Relaxed crystal structures

Co2MnSi (Fm-3m), relaxed in PBE:
{"group": "Fm-3m", "cell": {"a": 5.628}, "sites": [["Mn", "4a", 0, 0, 0], ["Si", "4b", 0.5, 0.5, 0.5], ["Co", "8c", 0.25, 0.25, 0.25]]}

MnSb (P63/mmc), relaxed in PBE:
{"group": "P6_3/mmc", "cell": {"a": 4.093, "c": 5.598}, "sites": [["Mn", "2a", 0, 0, 0], ["Sb", "2c", "1/3", "2/3", 0.25]]}

Rh2MnGe (Fm-3m), relaxed in PBE:
{"group": "Fm-3m", "cell": {"a": 6.075}, "sites": [["Mn", "4a", 0, 0, 0], ["Ge", "4b", 0.5, 0.5, 0.5], ["Rh", "8c", 0.25, 0.25, 0.25]]}

Cu2MnAl (Fm-3m), relaxed in PBE:
{"group": "Fm-3m", "cell": {"a": 5.931}, "sites": [["Mn", "4a", 0, 0, 0], ["Al", "4b", 0.5, 0.5, 0.5], ["Cu", "8c", 0.25, 0.25, 0.25]]}

MnPtSb (F-43m), relaxed in PBE:
{"group": "F-43m", "cell": {"a": 6.232}, "sites": [["Mn", "4a", 0, 0, 0], ["Sb", "4b", 0.5, 0.5, 0.5], ["Pt", "4c", 0.25, 0.25, 0.25]]}

LiMnNiGe (F-43m), relaxed in PBE:
{"group": "F-43m", "cell": {"a": 5.847}, "sites": [["Mn", "4a", 0, 0, 0], ["Ge", "4b", 0.5, 0.5, 0.5], ["Ni", "4c", 0.25, 0.25, 0.25], ["Li", "4d", 0.75, 0.75, 0.75]]}

LiMnNiSi (F-43m), relaxed in PBE:
{"group": "F-43m", "cell": {"a": 5.734}, "sites": [["Mn", "4a", 0, 0, 0], ["Si", "4b", 0.5, 0.5, 0.5], ["Ni", "4c", 0.25, 0.25, 0.25], ["Li", "4d", 0.75, 0.75, 0.75]]}

LiMnCoSb (F-43m), relaxed in PBE:
{"group": "F-43m", "cell": {"a": 6.054}, "sites": [["Mn", "4a", 0, 0, 0], ["Sb", "4b", 0.5, 0.5, 0.5], ["Co", "4c", 0.25, 0.25, 0.25], ["Li", "4d", 0.75, 0.75, 0.75]]}

CoMnTe (F-43m), relaxed in PBE:
{"group": "F-43m", "cell": {"a": 5.86}, "sites": [["Mn", "4a", 0, 0, 0], ["Te", "4b", 0.5, 0.5, 0.5], ["Co", "4c", 0.25, 0.25, 0.25]]}

MnB (Pnma), relaxed in PBE:
{"group": "Pnma", "cell": {"a": 5.438, "b": 2.981, "c": 4.11}, "sites": [["Mn", "4c", 0.1756, 0.25, 0.1231], ["B", "4c", 0.0336, 0.25, 0.6151]]}
